Relaxed structures from a DFT study of these cases:
- a 2-atom Co cluster on bare NiAl(110)
- a single Co adatom on bare NiAl(110)
- a 3-atom Co cluster on bare NiAl(110)
- a 4-atom Co cluster on bare NiAl(110)
- a 5-atom Co cluster on bare NiAl(110)
- a 6-atom Co cluster on bare NiAl(110)

They can include metastable forms and reference structures, such as a clean host or a free molecule. Learned potentials proposed many of the starting structures, and made any amorphous part.

A slab (Al32Co5Ni32, net moment 10.5 μB), relaxed in r2SCAN+rVV10 with the first 32 atoms held:
69
Lattice="11.4299 0 0 -5.7149 8.0822 0 0 0 24.6" pbc="T T F"
Al 1.429 0 2
Al 4.286 0 2
Al 7.144 0 2
Al 10.001 0 2
Ni 0 2.021 2
Ni 2.858 2.021 2
Ni 5.715 2.021 2
Ni 8.572 2.021 2
Al -1.429 4.041 2
Al 1.429 4.041 2
Al 4.286 4.041 2
Al 7.144 4.041 2
Ni -2.858 6.062 2
Ni 0 6.062 2
Ni 2.858 6.062 2
Ni 5.715 6.062 2
Ni 0 0 4.021
Ni 2.858 0 4.021
Ni 5.715 0 4.021
Ni 8.572 0 4.021
Al -1.429 2.021 4.021
Al 1.429 2.021 4.021
Al 4.286 2.021 4.021
Al 7.144 2.021 4.021
Ni -2.858 4.041 4.021
Ni 0 4.041 4.021
Ni 2.858 4.041 4.021
Ni 5.715 4.041 4.021
Al -4.286 6.062 4.021
Al -1.429 6.062 4.021
Al 1.429 6.062 4.021
Al 4.286 6.062 4.021
Ni -0.034 2.03 6.014
Ni 2.892 2.029 6.014
Ni 5.729 2.022 6.031
Ni 8.558 2.022 6.031
Al -1.454 4.048 6.034
Al 1.43 4.05 5.98
Al 4.311 4.048 6.034
Ni -2.862 6.072 6.042
Ni -0.009 6.061 6.032
Ni 2.868 6.061 6.033
Ni 5.718 6.072 6.042
Al -4.287 8.08 6.036
Al -1.424 8.075 6.037
Al 1.429 8.075 6.031
Al 4.281 8.076 6.037
Al 7.143 4.047 6.065
Al 1.429 2.008 7.94
Ni 0.035 4.126 7.911
Ni 2.826 4.126 7.912
Ni 0.028 8.068 7.949
Ni 2.83 8.069 7.947
Ni -2.854 4.044 8.017
Ni 5.709 4.044 8.017
Ni -2.842 8.047 7.988
Ni 5.7 8.048 7.987
Al 4.323 1.976 8.09
Al 9.965 1.977 8.089
Al 7.143 2.022 8.162
Al 7.142 6.047 8.165
Al -1.437 6.071 8.174
Al 1.43 6.098 8.173
Al 4.294 6.072 8.176
Co -1.07 3.675 9.85
Co 0.166 1.464 9.919
Co 2.688 1.462 9.92
Co 1.429 3.526 9.859
Co 3.924 3.667 9.854

A slab (Al32Co5Ni32, net moment 10.4 μB), relaxed in r2SCAN+rVV10 with the first 32 atoms held:
69
Lattice="11.4299 0 0 -5.7149 8.0822 0 0 0 24.6" pbc="T T F"
Al 1.429 0 2
Al 4.286 0 2
Al 7.144 0 2
Al 10.001 0 2
Ni 0 2.021 2
Ni 2.858 2.021 2
Ni 5.715 2.021 2
Ni 8.572 2.021 2
Al -1.429 4.041 2
Al 1.429 4.041 2
Al 4.286 4.041 2
Al 7.144 4.041 2
Ni -2.858 6.062 2
Ni 0 6.062 2
Ni 2.858 6.062 2
Ni 5.715 6.062 2
Ni 0 0 4.021
Ni 2.858 0 4.021
Ni 5.715 0 4.021
Ni 8.572 0 4.021
Al -1.429 2.021 4.021
Al 1.429 2.021 4.021
Al 4.286 2.021 4.021
Al 7.144 2.021 4.021
Ni -2.858 4.041 4.021
Ni 0 4.041 4.021
Ni 2.858 4.041 4.021
Ni 5.715 4.041 4.021
Al -4.286 6.062 4.021
Al -1.429 6.062 4.021
Al 1.429 6.062 4.021
Al 4.286 6.062 4.021
Al 4.308 0.008 6.038
Al 7.144 0.027 6.02
Al 9.98 0.008 6.039
Ni 0.005 1.986 6.05
Al -1.407 4.034 6.039
Al 1.428 4.014 6.02
Al 4.265 4.033 6.037
Ni -2.811 6.063 5.994
Ni 0.026 6.063 5.992
Ni 2.831 6.061 5.992
Ni 5.669 6.061 5.994
Ni 2.85 1.985 6.053
Ni 5.722 2.056 6.053
Ni 8.567 2.056 6.05
Al 7.145 4.046 6.069
Al -4.287 8.078 6.069
Ni 5.771 0.033 7.941
Ni 8.516 0.034 7.941
Ni 0.056 4.008 7.941
Ni 2.801 4.009 7.941
Al -4.286 6.062 7.893
Ni -2.74 4.08 8.039
Ni 5.601 4.079 8.032
Ni -2.744 8.044 8.032
Ni 5.597 8.043 8.039
Al -1.429 2.021 8.144
Al 4.286 2.021 8.141
Al -1.291 6.063 8.088
Al 1.429 6.062 8.122
Al 4.148 6.061 8.088
Al 1.429 1.981 8.18
Al 7.144 2.06 8.18
Co 7.154 4.127 9.869
Co 5.814 6.031 9.859
Co -2.957 6.092 9.859
Co -4.297 7.997 9.869
Co -4.286 6.061 11.676

A slab (Al32Co5Ni32, net moment 9.4 μB), relaxed in RPBE with the first 32 atoms held:
69
Lattice="11.4299 0 0 -5.7149 8.0822 0 0 0 24.6" pbc="T T F"
Al 1.429 0 2
Al 4.286 0 2
Al 7.144 0 2
Al 10.001 0 2
Ni 0 2.021 2
Ni 2.858 2.021 2
Ni 5.715 2.021 2
Ni 8.572 2.021 2
Al -1.429 4.041 2
Al 1.429 4.041 2
Al 4.286 4.041 2
Al 7.144 4.041 2
Ni -2.858 6.062 2
Ni 0 6.062 2
Ni 2.858 6.062 2
Ni 5.715 6.062 2
Ni 0 0 4.021
Ni 2.858 0 4.021
Ni 5.715 0 4.021
Ni 8.572 0 4.021
Al -1.429 2.021 4.021
Al 1.429 2.021 4.021
Al 4.286 2.021 4.021
Al 7.144 2.021 4.021
Ni -2.858 4.041 4.021
Ni 0 4.041 4.021
Ni 2.858 4.041 4.021
Ni 5.715 4.041 4.021
Al -4.286 6.062 4.021
Al -1.429 6.062 4.021
Al 1.429 6.062 4.021
Al 4.286 6.062 4.021
Al 1.429 0.006 6.12
Ni -0.026 2.036 6.089
Ni 2.884 2.035 6.089
Ni 5.719 2.021 6.109
Ni 8.568 2.021 6.109
Al -1.459 4.053 6.1
Al 1.429 4.057 6.057
Al 4.316 4.053 6.1
Ni -2.869 6.076 6.108
Ni -0.011 6.065 6.099
Ni 2.869 6.066 6.099
Ni 5.727 6.076 6.108
Al -1.432 8.08 6.122
Al 1.429 8.08 6.101
Al 4.29 8.08 6.122
Al 7.143 4.046 6.161
Ni -0.005 4.151 8.04
Ni 2.864 4.151 8.041
Al 1.429 2.038 8.092
Ni 0.035 8.07 8.091
Ni 2.822 8.071 8.091
Ni -2.819 4.048 8.181
Ni 5.675 4.048 8.181
Ni -2.856 8.055 8.155
Ni 5.713 8.056 8.155
Al 4.321 1.971 8.264
Al 7.143 2.037 8.305
Al 9.966 1.972 8.264
Al 7.144 6.039 8.316
Al -1.44 6.09 8.334
Al 1.429 6.091 8.335
Al 4.297 6.091 8.333
Co 1.429 3.576 10.022
Co -0.971 3.519 10.097
Co 3.827 3.517 10.098
Co 0.217 1.52 10.152
Co 2.639 1.518 10.152

A slab (Al32Co5Ni32, net moment 8.9 μB), relaxed in RPBE with the first 32 atoms held:
69
Lattice="11.4299 0 0 -5.7149 8.0822 0 0 0 24.6" pbc="T T F"
Al 1.429 0 2
Al 4.286 0 2
Al 7.144 0 2
Al 10.001 0 2
Ni 0 2.021 2
Ni 2.858 2.021 2
Ni 5.715 2.021 2
Ni 8.572 2.021 2
Al -1.429 4.041 2
Al 1.429 4.041 2
Al 4.286 4.041 2
Al 7.144 4.041 2
Ni -2.858 6.062 2
Ni 0 6.062 2
Ni 2.858 6.062 2
Ni 5.715 6.062 2
Ni 0 0 4.021
Ni 2.858 0 4.021
Ni 5.715 0 4.021
Ni 8.572 0 4.021
Al -1.429 2.021 4.021
Al 1.429 2.021 4.021
Al 4.286 2.021 4.021
Al 7.144 2.021 4.021
Ni -2.858 4.041 4.021
Ni 0 4.041 4.021
Ni 2.858 4.041 4.021
Ni 5.715 4.041 4.021
Al -4.286 6.062 4.021
Al -1.429 6.062 4.021
Al 1.429 6.062 4.021
Al 4.286 6.062 4.021
Ni 0.032 6.062 6.04
Ni 2.825 6.062 6.04
Al 4.307 0.009 6.113
Al 7.144 0.029 6.094
Al 9.98 0.009 6.113
Ni 0.011 1.986 6.125
Ni 2.847 1.986 6.125
Ni 5.725 2.055 6.125
Ni 8.562 2.055 6.126
Al -1.407 4.032 6.112
Al 1.429 4.012 6.094
Al 4.264 4.032 6.112
Ni -2.835 6.061 6.073
Ni 5.693 6.061 6.073
Al 7.144 4.052 6.166
Al -4.286 8.07 6.165
Ni 5.792 0.057 8.092
Ni 8.495 0.056 8.092
Ni 0.077 3.984 8.093
Ni 2.78 3.984 8.093
Al -4.286 6.061 8.13
Ni -2.723 4.077 8.188
Ni 5.581 4.077 8.188
Al -1.264 6.062 8.154
Al 4.121 6.062 8.154
Ni -2.726 8.045 8.189
Ni 5.583 8.045 8.189
Al -1.428 2.02 8.296
Al 4.286 2.02 8.296
Al 1.429 6.061 8.276
Al 1.429 1.917 8.391
Al 7.144 2.123 8.393
Co -2.745 6.052 10.045
Co 5.603 6.052 10.045
Co 7.144 4.331 10.113
Co -4.286 7.778 10.116
Co -4.286 6.066 11.763

A slab (Al32Co6Ni32, net moment 11.8 μB), relaxed in r2SCAN+rVV10 with the first 32 atoms held:
70
Lattice="11.4299 0 0 -5.7149 8.0822 0 0 0 24.6" pbc="T T F"
Al 1.429 0 2
Al 4.286 0 2
Al 7.144 0 2
Al 10.001 0 2
Ni 0 2.021 2
Ni 2.858 2.021 2
Ni 5.715 2.021 2
Ni 8.572 2.021 2
Al -1.429 4.041 2
Al 1.429 4.041 2
Al 4.286 4.041 2
Al 7.144 4.041 2
Ni -2.858 6.062 2
Ni 0 6.062 2
Ni 2.858 6.062 2
Ni 5.715 6.062 2
Ni 0 0 4.021
Ni 2.858 0 4.021
Ni 5.715 0 4.021
Ni 8.572 0 4.021
Al -1.429 2.021 4.021
Al 1.429 2.021 4.021
Al 4.286 2.021 4.021
Al 7.144 2.021 4.021
Ni -2.858 4.041 4.021
Ni 0 4.041 4.021
Ni 2.858 4.041 4.021
Ni 5.715 4.041 4.021
Al -4.286 6.062 4.021
Al -1.429 6.062 4.021
Al 1.429 6.062 4.021
Al 4.286 6.062 4.021
Al 1.396 0.01 6.017
Al 9.995 0.017 6.023
Ni 5.712 2.006 6.049
Al -1.398 4.041 6.03
Al 4.277 4.026 6.025
Al 7.11 4.031 6.018
Ni -2.909 6.061 6.022
Ni 0.056 6.061 6.012
Ni 2.871 6.062 6.022
Ni 5.692 6.061 6.033
Al -1.402 8.08 6.031
Al 7.156 0.011 6.053
Ni -0.002 2.034 6.051
Ni 2.86 1.998 6.061
Ni 8.575 2.043 6.06
Al 1.44 4.029 6.053
Ni 2.833 0.019 7.915
Ni 8.546 4.019 7.913
Al -1.442 6.061 7.902
Ni 8.607 0.017 7.953
Ni 11.377 0.009 7.976
Ni 2.891 4.023 7.953
Ni 5.661 4.025 7.983
Ni 0.064 4.089 8.069
Al 1.528 6.061 8.139
Al 7.066 6.061 8.124
Ni 0.064 8.035 8.07
Al -1.399 2.015 8.172
Al 1.412 2.042 8.176
Al 4.305 2.022 8.173
Al 7.132 1.996 8.174
Al 4.29 6.06 8.156
Co 7.267 4.136 9.842
Co -4.167 7.985 9.843
Co -1.589 4.041 9.889
Co -0.255 6.055 9.92
Co -1.589 8.071 9.892
Co -2.697 6.057 9.963

A slab (Al32Co6Ni32, net moment 11.7 μB), relaxed in r2SCAN+rVV10 with the first 32 atoms held:
70
Lattice="11.4299 0 0 -5.7149 8.0822 0 0 0 24.6" pbc="T T F"
Al 1.429 0 2
Al 4.286 0 2
Al 7.144 0 2
Al 10.001 0 2
Ni 0 2.021 2
Ni 2.858 2.021 2
Ni 5.715 2.021 2
Ni 8.572 2.021 2
Al -1.429 4.041 2
Al 1.429 4.041 2
Al 4.286 4.041 2
Al 7.144 4.041 2
Ni -2.858 6.062 2
Ni 0 6.062 2
Ni 2.858 6.062 2
Ni 5.715 6.062 2
Ni 0 0 4.021
Ni 2.858 0 4.021
Ni 5.715 0 4.021
Ni 8.572 0 4.021
Al -1.429 2.021 4.021
Al 1.429 2.021 4.021
Al 4.286 2.021 4.021
Al 7.144 2.021 4.021
Ni -2.858 4.041 4.021
Ni 0 4.041 4.021
Ni 2.858 4.041 4.021
Ni 5.715 4.041 4.021
Al -4.286 6.062 4.021
Al -1.429 6.062 4.021
Al 1.429 6.062 4.021
Al 4.286 6.062 4.021
Al 1.424 0.003 6.049
Al 4.25 0 6.031
Al 7.193 0.012 6
Al 9.999 0.013 6.031
Al -1.392 4.042 6.031
Al 1.433 4.037 6.049
Al 4.287 4.027 6.031
Al 7.094 4.03 6.002
Ni -2.9 6.041 6.029
Ni 0.044 6.083 6.028
Ni 2.873 6.055 6.038
Ni 5.698 6.067 6.038
Ni 0.003 2.03 6.053
Ni 2.854 2.011 6.053
Ni 5.71 2.001 6.055
Ni 8.578 2.041 6.055
Ni 5.788 0.032 7.863
Ni 11.39 0.017 7.943
Ni 2.897 4.022 7.944
Ni 8.504 4.015 7.864
Al -1.427 6.063 7.941
Ni 8.594 0.011 7.996
Ni 5.69 4.029 7.997
Ni 0.057 4.043 8.062
Al 1.496 6.022 8.149
Al 7.074 6.099 8.148
Ni -2.917 8.077 8.062
Al -1.42 2.02 8.179
Al 1.428 2.02 8.164
Al 4.277 2.018 8.18
Al 7.145 2.021 8.216
Al 4.285 6.061 8.165
Co -1.651 4.083 9.845
Co -1.211 8.024 9.842
Co 7.376 4.22 9.888
Co 1.188 7.886 9.888
Co -0.219 5.876 9.977
Co -2.641 6.23 9.975

A slab (Al32Co6Ni32, net moment 12.4 μB), relaxed in r2SCAN+rVV10 with the first 32 atoms held:
70
Lattice="11.4299 0 0 -5.7149 8.0822 0 0 0 24.6" pbc="T T F"
Al 1.429 0 2
Al 4.286 0 2
Al 7.144 0 2
Al 10.001 0 2
Ni 0 2.021 2
Ni 2.858 2.021 2
Ni 5.715 2.021 2
Ni 8.572 2.021 2
Al -1.429 4.041 2
Al 1.429 4.041 2
Al 4.286 4.041 2
Al 7.144 4.041 2
Ni -2.858 6.062 2
Ni 0 6.062 2
Ni 2.858 6.062 2
Ni 5.715 6.062 2
Ni 0 0 4.021
Ni 2.858 0 4.021
Ni 5.715 0 4.021
Ni 8.572 0 4.021
Al -1.429 2.021 4.021
Al 1.429 2.021 4.021
Al 4.286 2.021 4.021
Al 7.144 2.021 4.021
Ni -2.858 4.041 4.021
Ni 0 4.041 4.021
Ni 2.858 4.041 4.021
Ni 5.715 4.041 4.021
Al -4.286 6.062 4.021
Al -1.429 6.062 4.021
Al 1.429 6.062 4.021
Al 4.286 6.062 4.021
Al 4.295 0.018 6.039
Al 7.102 0.019 5.981
Ni 2.868 2.033 6.05
Al -1.417 4.019 6.043
Al 1.398 4.025 5.993
Ni -2.823 6.058 6.018
Ni -0.038 6.06 5.991
Ni 2.849 6.068 6.028
Ni 0 1.996 6.051
Ni 5.707 2.047 6.051
Ni 8.576 2.008 6.051
Al 7.157 4.041 6.051
Al 4.306 4.051 6.054
Ni 5.729 6.063 6.054
Al -4.268 8.079 6.051
Al 4.308 8.077 6.07
Ni 8.428 0.084 7.899
Ni 2.761 3.951 7.912
Ni 2.922 0.002 7.964
Ni 5.723 0.036 7.995
Ni -2.794 4.034 7.958
Ni 0.024 3.997 8.002
Al 1.358 6.062 7.956
Ni 5.78 4.103 8.053
Al -4.183 6.053 8.087
Al 4.172 6.07 8.087
Ni -5.608 8.023 8.071
Al -1.41 1.997 8.175
Al 1.424 1.966 8.179
Al 4.314 2.035 8.184
Al 7.127 2.082 8.175
Al -1.381 6.058 8.175
Co 4.13 4.17 9.819
Co 4.097 7.981 9.776
Co 1.72 4.705 9.912
Co 1.692 7.421 9.926
Co 5.634 6.108 9.977
Co 3.253 6.08 10.864

A slab (Al32Co6Ni32, net moment 12.7 μB), relaxed in r2SCAN+rVV10 with the first 32 atoms held:
70
Lattice="11.4299 0 0 -5.7149 8.0822 0 0 0 24.6" pbc="T T F"
Al 1.429 0 2
Al 4.286 0 2
Al 7.144 0 2
Al 10.001 0 2
Ni 0 2.021 2
Ni 2.858 2.021 2
Ni 5.715 2.021 2
Ni 8.572 2.021 2
Al -1.429 4.041 2
Al 1.429 4.041 2
Al 4.286 4.041 2
Al 7.144 4.041 2
Ni -2.858 6.062 2
Ni 0 6.062 2
Ni 2.858 6.062 2
Ni 5.715 6.062 2
Ni 0 0 4.021
Ni 2.858 0 4.021
Ni 5.715 0 4.021
Ni 8.572 0 4.021
Al -1.429 2.021 4.021
Al 1.429 2.021 4.021
Al 4.286 2.021 4.021
Al 7.144 2.021 4.021
Ni -2.858 4.041 4.021
Ni 0 4.041 4.021
Ni 2.858 4.041 4.021
Ni 5.715 4.041 4.021
Al -4.286 6.062 4.021
Al -1.429 6.062 4.021
Al 1.429 6.062 4.021
Al 4.286 6.062 4.021
Al 1.416 0.014 6.047
Al 7.175 0.008 6.028
Al 10.013 0.016 6.019
Ni 2.86 2.009 6.048
Ni 8.574 2.032 6.048
Al -1.459 4.045 6.028
Al 1.461 4.034 6.027
Al 4.298 4.025 6.019
Al 7.131 4.027 6.047
Ni -2.922 6.061 6.011
Ni 0.057 6.062 6.026
Ni 2.886 6.062 6.027
Ni 5.701 6.062 6.015
Al -1.459 8.078 6.028
Ni -0.002 2.048 6.059
Ni 5.712 1.993 6.059
Ni 5.714 0.019 7.925
Ni 11.403 0.02 7.95
Ni 0.002 4.022 7.925
Ni 5.688 4.021 7.95
Al -1.419 6.061 7.902
Ni 8.652 0.01 7.975
Ni 2.936 4.032 7.974
Ni 8.5 4.091 8.058
Al 1.509 6.062 8.104
Al 7.039 6.062 8.134
Ni -2.931 8.032 8.059
Al 1.444 2.004 8.168
Al 4.262 2.027 8.169
Al 7.159 2.037 8.169
Al 9.977 2.015 8.169
Al 4.288 6.062 8.158
Co 1.351 4.138 9.817
Co 1.351 7.987 9.817
Co -1.29 4.052 9.891
Co -2.614 6.063 9.917
Co -1.29 8.071 9.893
Co -0.136 6.061 9.964

A slab (Al32Co6Ni32, net moment 12.5 μB), relaxed in r2SCAN+rVV10 with the first 32 atoms held:
70
Lattice="11.4299 0 0 -5.7149 8.0822 0 0 0 24.6" pbc="T T F"
Al 1.429 0 2
Al 4.286 0 2
Al 7.144 0 2
Al 10.001 0 2
Ni 0 2.021 2
Ni 2.858 2.021 2
Ni 5.715 2.021 2
Ni 8.572 2.021 2
Al -1.429 4.041 2
Al 1.429 4.041 2
Al 4.286 4.041 2
Al 7.144 4.041 2
Ni -2.858 6.062 2
Ni 0 6.062 2
Ni 2.858 6.062 2
Ni 5.715 6.062 2
Ni 0 0 4.021
Ni 2.858 0 4.021
Ni 5.715 0 4.021
Ni 8.572 0 4.021
Al -1.429 2.021 4.021
Al 1.429 2.021 4.021
Al 4.286 2.021 4.021
Al 7.144 2.021 4.021
Ni -2.858 4.041 4.021
Ni 0 4.041 4.021
Ni 2.858 4.041 4.021
Ni 5.715 4.041 4.021
Al -4.286 6.062 4.021
Al -1.429 6.062 4.021
Al 1.429 6.062 4.021
Al 4.286 6.062 4.021
Al 4.25 0.001 6.032
Al 7.197 0.02 5.992
Al 10 0.014 6.029
Ni 0.004 2.028 6.041
Ni 2.843 2.005 6.048
Al 1.431 4.038 6.045
Al 4.275 4.023 6.022
Al 7.105 4.033 6.033
Al -1.391 4.05 6.029
Ni -2.901 6.043 6.031
Ni 0.057 6.088 6.022
Ni 2.873 6.058 6.028
Ni 5.684 6.058 6.029
Al -4.298 8.077 6.043
Ni 5.708 2.009 6.051
Ni 8.584 2.05 6.059
Ni 11.391 0.009 7.944
Ni 5.802 0.059 7.855
Ni 2.883 4.011 7.945
Ni -2.861 4.055 7.914
Al -1.398 6.088 7.938
Ni 8.597 0.015 7.987
Ni 5.623 4.026 7.994
Ni 0.062 4.045 8.057
Al 1.496 6.026 8.132
Al 7.052 6.071 8.12
Ni -2.944 8.061 8.059
Al -1.411 2.01 8.158
Al 1.42 2.013 8.16
Al 4.267 1.998 8.173
Al 7.154 2.039 8.178
Al 4.271 6.064 8.162
Co 7.206 4.094 9.823
Co -1.231 7.926 9.817
Co -1.616 3.991 9.894
Co -2.683 6.111 9.937
Co 1.17 7.849 9.874
Co -0.198 5.805 9.979

A slab (Al32Co6Ni32, net moment 12.7 μB), relaxed in r2SCAN+rVV10 with the first 32 atoms held:
70
Lattice="11.4299 0 0 -5.7149 8.0822 0 0 0 24.6" pbc="T T F"
Al 1.429 0 2
Al 4.286 0 2
Al 7.144 0 2
Al 10.001 0 2
Ni 0 2.021 2
Ni 2.858 2.021 2
Ni 5.715 2.021 2
Ni 8.572 2.021 2
Al -1.429 4.041 2
Al 1.429 4.041 2
Al 4.286 4.041 2
Al 7.144 4.041 2
Ni -2.858 6.062 2
Ni 0 6.062 2
Ni 2.858 6.062 2
Ni 5.715 6.062 2
Ni 0 0 4.021
Ni 2.858 0 4.021
Ni 5.715 0 4.021
Ni 8.572 0 4.021
Al -1.429 2.021 4.021
Al 1.429 2.021 4.021
Al 4.286 2.021 4.021
Al 7.144 2.021 4.021
Ni -2.858 4.041 4.021
Ni 0 4.041 4.021
Ni 2.858 4.041 4.021
Ni 5.715 4.041 4.021
Al -4.286 6.062 4.021
Al -1.429 6.062 4.021
Al 1.429 6.062 4.021
Al 4.286 6.062 4.021
Al 4.295 0.017 6.038
Al 7.104 0.017 5.979
Ni -0.001 1.996 6.046
Ni 2.867 2.034 6.044
Ni 5.706 2.046 6.047
Ni 8.579 2.009 6.043
Al -1.418 4.021 6.038
Al 1.396 4.025 5.985
Al 7.157 4.044 6.049
Ni -2.821 6.06 6.012
Ni -0.038 6.06 5.985
Ni 2.845 6.065 6.025
Ni 5.731 6.063 6.046
Al -4.269 8.08 6.047
Al 4.307 4.053 6.056
Al 4.309 8.075 6.065
Ni 8.432 0.092 7.894
Ni 2.747 3.953 7.903
Al 1.358 6.061 7.947
Ni 2.924 0.003 7.954
Ni 5.73 0.041 7.994
Ni -2.793 4.034 7.951
Ni 0.022 3.997 7.989
Ni 5.788 4.106 8.055
Al -4.176 6.056 8.08
Al 4.173 6.071 8.072
Ni -5.612 8.019 8.06
Al -1.403 2.001 8.172
Al 1.421 1.96 8.172
Al 4.31 2.034 8.178
Al 7.129 2.088 8.169
Al -1.379 6.059 8.168
Co 4.114 4.161 9.797
Co 4.092 7.978 9.765
Co 1.681 4.683 9.899
Co 1.669 7.432 9.905
Co 5.63 6.095 9.962
Co 3.22 6.07 10.823

A slab (Al32Co6Ni32, net moment 12.8 μB), relaxed in r2SCAN+rVV10 with the first 32 atoms held:
70
Lattice="11.4299 0 0 -5.7149 8.0822 0 0 0 24.6" pbc="T T F"
Al 1.429 0 2
Al 4.286 0 2
Al 7.144 0 2
Al 10.001 0 2
Ni 0 2.021 2
Ni 2.858 2.021 2
Ni 5.715 2.021 2
Ni 8.572 2.021 2
Al -1.429 4.041 2
Al 1.429 4.041 2
Al 4.286 4.041 2
Al 7.144 4.041 2
Ni -2.858 6.062 2
Ni 0 6.062 2
Ni 2.858 6.062 2
Ni 5.715 6.062 2
Ni 0 0 4.021
Ni 2.858 0 4.021
Ni 5.715 0 4.021
Ni 8.572 0 4.021
Al -1.429 2.021 4.021
Al 1.429 2.021 4.021
Al 4.286 2.021 4.021
Al 7.144 2.021 4.021
Ni -2.858 4.041 4.021
Ni 0 4.041 4.021
Ni 2.858 4.041 4.021
Ni 5.715 4.041 4.021
Al -4.286 6.062 4.021
Al -1.429 6.062 4.021
Al 1.429 6.062 4.021
Al 4.286 6.062 4.021
Ni -0.025 2.018 6.012
Ni 2.814 2.035 6.002
Ni 5.757 2.01 6.001
Ni 8.593 2.022 6.012
Al 4.318 4.042 6.033
Al -1.429 4.058 6.03
Al 1.388 4.053 6.009
Ni 5.719 6.044 6.042
Al -4.295 8.075 6.037
Al 1.449 8.073 6.039
Al 4.284 8.061 6.024
Al 4.285 0.005 6.062
Al 7.153 4.045 6.051
Ni 2.859 6.037 6.051
Ni -2.849 6.085 6.056
Ni -0.011 6.088 6.057
Al 4.27 2.042 7.913
Ni -2.818 4.054 7.945
Ni 2.803 4.103 7.901
Ni 5.663 8.046 7.941
Ni 5.809 0.033 8.018
Ni -0.03 4.06 7.991
Ni -2.933 8.077 8.027
Ni 2.908 8.057 7.953
Al -1.423 2.018 8.145
Al 1.335 1.986 8.072
Al 7.237 2.026 8.106
Ni 5.787 4.013 8.066
Al 7.143 6.049 8.145
Al 4.306 6.034 8.189
Al -1.424 6.063 8.178
Al 1.411 6.087 8.176
Co 2.956 1.73 9.893
Co 5.54 1.92 9.911
Co 1.647 3.733 9.872
Co 4.064 3.809 9.883
Co -1.358 8.013 9.91
Co 4.181 2.132 11.721

A slab (Al32Co6Ni32, net moment 11.1 μB), relaxed in RPBE with the first 32 atoms held:
70
Lattice="11.4299 0 0 -5.7149 8.0822 0 0 0 24.6" pbc="T T F"
Al 1.429 0 2
Al 4.286 0 2
Al 7.144 0 2
Al 10.001 0 2
Ni 0 2.021 2
Ni 2.858 2.021 2
Ni 5.715 2.021 2
Ni 8.572 2.021 2
Al -1.429 4.041 2
Al 1.429 4.041 2
Al 4.286 4.041 2
Al 7.144 4.041 2
Ni -2.858 6.062 2
Ni 0 6.062 2
Ni 2.858 6.062 2
Ni 5.715 6.062 2
Ni 0 0 4.021
Ni 2.858 0 4.021
Ni 5.715 0 4.021
Ni 8.572 0 4.021
Al -1.429 2.021 4.021
Al 1.429 2.021 4.021
Al 4.286 2.021 4.021
Al 7.144 2.021 4.021
Ni -2.858 4.041 4.021
Ni 0 4.041 4.021
Ni 2.858 4.041 4.021
Ni 5.715 4.041 4.021
Al -4.286 6.062 4.021
Al -1.429 6.062 4.021
Al 1.429 6.062 4.021
Al 4.286 6.062 4.021
Al 1.415 0.005 6.137
Al 7.182 0.009 6.065
Al 10 0.016 6.111
Ni -0.005 2.034 6.119
Ni 2.859 2.005 6.12
Ni 5.709 2.007 6.12
Ni 8.571 2.037 6.121
Al -1.459 4.05 6.105
Al 1.47 4.033 6.059
Al 4.285 4.028 6.111
Al 7.128 4.037 6.133
Ni -2.899 6.061 6.1
Ni 0.048 6.061 6.12
Ni 2.875 6.063 6.112
Ni 5.699 6.063 6.095
Al -1.458 8.072 6.104
Ni 5.785 0.031 7.989
Ni 0.084 3.998 7.984
Ni 8.578 0.028 8.138
Ni 11.379 0.018 8.103
Ni 2.858 4.019 8.135
Ni 5.665 4.03 8.101
Al -1.371 6.053 8.117
Ni 8.49 4.085 8.212
Ni -2.925 8.04 8.214
Al 1.433 1.98 8.343
Al 4.264 2.009 8.323
Al 9.978 2.041 8.33
Al 7.141 2.058 8.342
Al 1.504 6.066 8.342
Al 4.273 6.063 8.302
Al 7.063 6.066 8.324
Co 4.492 0.027 10.05
Co -1.228 4.066 10.028
Co 1.153 4.141 10.094
Co -2.533 6.093 10.146
Co 1.165 8.025 10.092
Co -0.079 6.085 10.302

A slab (Al32Co6Ni32, net moment 10.7 μB), relaxed in RPBE with the first 32 atoms held:
70
Lattice="11.4299 0 0 -5.7149 8.0822 0 0 0 24.6" pbc="T T F"
Al 1.429 0 2
Al 4.286 0 2
Al 7.144 0 2
Al 10.001 0 2
Ni 0 2.021 2
Ni 2.858 2.021 2
Ni 5.715 2.021 2
Ni 8.572 2.021 2
Al -1.429 4.041 2
Al 1.429 4.041 2
Al 4.286 4.041 2
Al 7.144 4.041 2
Ni -2.858 6.062 2
Ni 0 6.062 2
Ni 2.858 6.062 2
Ni 5.715 6.062 2
Ni 0 0 4.021
Ni 2.858 0 4.021
Ni 5.715 0 4.021
Ni 8.572 0 4.021
Al -1.429 2.021 4.021
Al 1.429 2.021 4.021
Al 4.286 2.021 4.021
Al 7.144 2.021 4.021
Ni -2.858 4.041 4.021
Ni 0 4.041 4.021
Ni 2.858 4.041 4.021
Ni 5.715 4.041 4.021
Al -4.286 6.062 4.021
Al -1.429 6.062 4.021
Al 1.429 6.062 4.021
Al 4.286 6.062 4.021
Ni -0.043 6.062 6.041
Al 1.443 0 6.141
Al 4.296 0.022 6.125
Al 7.107 0.016 6.064
Ni -0.004 1.995 6.131
Ni 2.864 2.035 6.107
Ni 5.713 2.046 6.131
Ni 8.579 2.006 6.107
Al -1.419 4.021 6.124
Al 1.391 4.025 6.062
Al 4.309 4.046 6.128
Al 7.158 4.042 6.142
Ni -2.837 6.062 6.096
Ni 2.854 6.061 6.084
Ni 5.74 6.062 6.102
Al 4.309 8.077 6.126
Ni 8.472 0.076 8.034
Ni 2.751 3.965 8.033
Ni 2.929 0.017 8.111
Ni -2.786 4.025 8.112
Al 1.36 6.062 8.052
Ni 5.724 0.039 8.162
Ni 0.008 4.003 8.162
Ni 5.788 4.08 8.225
Al 4.198 6.06 8.17
Ni -5.648 8.043 8.223
Al 1.428 1.976 8.334
Al 7.144 2.063 8.334
Al -4.179 6.063 8.281
Al -1.384 6.062 8.32
Al 10.021 1.986 8.36
Al 4.307 2.057 8.36
Co 4.054 4.294 10.02
Co 4.055 7.823 10.024
Co 1.747 4.875 10.129
Co 5.574 6.059 10.111
Co 1.748 7.246 10.129
Co 3.371 6.058 11.368
